Relaxed point defects in Ba8Fe3CoS16 (Pm)

Each is one defect in a periodic cell, named by the atoms that it adds and removes. Nearby atoms may have rearranged, and its site needn't be the most stable one. Unless it was free, the lattice is the bulk crystal's, which may come from another functional.

One S vacancy (Ba32Co4Fe12S63, net moment 0.1 μB), relaxed in r2SCAN+rVV10:
111
Lattice="0 12.8345 0 0.1877 -6.4173 -11.9667 -18.6402 19.2518 11.8358" pbc="T T T"
S -1.267 -1.487 -10.363
S -1.264 7.899 -10.365
S -1.293 1.484 -10.3
S -1.29 4.92 -10.298
S -5.995 1.53 -7.758
S -6.006 4.916 -7.769
S -6.001 7.903 -7.795
S -5.986 11.334 -7.786
Ba -3.14 3.204 -7.46
S -2.673 6.431 -7.251
S 0.034 -3.2 -7.215
S -2.682 -0.021 -7.249
S 0.082 3.179 -7.244
Ba -3.277 9.625 -7.048
Fe -6.958 9.621 -6.882
Fe -6.992 3.224 -6.848
Co -2.077 0.092 -5.164
Co -2.05 6.31 -5.171
Ba -5.761 6.383 -4.87
S -9.053 6.489 -4.751
S -6.289 9.624 -4.777
S -9.186 12.809 -4.78
Ba -5.818 12.87 -4.847
S -6.448 3.219 -4.721
S -3.03 1.876 -4.388
S -3.012 4.531 -4.389
S -2.996 7.933 -4.155
S -3.029 11.308 -4.158
Ba -9.337 9.671 -4.091
Ba -9.476 16.009 -4.078
Ba -0.096 3.205 -4.043
Ba -0.177 9.606 -4.037
S -12.275 18.011 -3.884
Ba -14.146 9.648 -2.053
Ba -14.095 16.049 -2.067
Ba -4.901 3.198 -1.969
Ba -4.878 9.617 -1.977
S -7.759 14.538 -1.671
S -7.746 4.672 -1.648
S -7.738 8.158 -1.631
S -7.746 11.068 -1.638
S -11.133 9.558 -1.494
S -4.589 6.39 -1.352
S -13.799 12.816 -1.428
S -11.076 15.982 -1.393
S -13.832 19.319 -1.379
S -1.88 3.204 -1.35
Ba -1.302 6.422 -1.294
S -1.869 9.626 -1.336
Ba -10.518 12.798 -1.313
S -4.591 12.844 -1.349
Ba -1.295 12.822 -1.301
Ba -10.472 19.204 -1.218
Fe -15.971 12.828 -0.953
Fe -6.749 6.408 -0.855
Fe -6.753 12.82 -0.854
Fe -15.989 19.276 -0.928
Fe -11.672 9.611 0.662
Fe -11.677 16.006 0.705
Fe -2.449 3.206 0.763
Fe -2.452 9.62 0.771
S -16.573 12.832 1.126
S -13.879 16.048 1.123
S -16.572 19.254 1.149
S -13.867 22.449 1.137
S -7.348 6.398 1.228
S -4.641 9.62 1.23
S -7.341 12.829 1.237
Ba -17.113 16.032 1.206
S -4.634 16.038 1.217
Ba -17.125 22.468 1.239
Ba -7.881 9.625 1.324
Ba -7.903 16.022 1.29
S -10.728 11.327 1.629
S -10.727 14.289 1.643
S -10.701 20.778 1.645
S -10.72 17.697 1.676
Ba -13.561 12.817 1.817
Ba -13.555 19.267 1.797
Ba -4.316 6.382 1.9
Ba -4.309 12.862 1.895
Ba -18.303 19.229 3.909
Ba -18.293 25.674 3.885
Ba -9.09 12.85 3.978
S -15.45 14.416 3.963
Ba -9.038 19.256 3.989
S -15.423 24.081 3.979
S -15.416 17.789 4.146
S -15.395 20.664 4.126
Ba -12.545 16.161 4.274
Ba -12.603 22.401 4.465
S -12.05 19.276 4.6
S -9.371 9.65 4.694
S -9.33 16.041 4.678
S -12.245 12.988 4.848
Fe -16.401 16.048 5.009
Fe -16.367 22.408 4.991
Co -11.302 12.648 6.72
Co -11.559 19.155 6.729
Ba -15.153 25.622 6.781
S -15.758 15.917 7.121
Ba -15.212 19.204 7.089
S -18.544 19.278 7.103
S -15.7 22.482 7.09
S -18.517 25.618 7.079
S -12.469 17.304 7.411
S -12.493 20.902 7.571
S -17.166 17.519 10.203
S -17.146 20.981 10.212
S -17.153 23.946 10.26
S -17.191 27.428 10.284
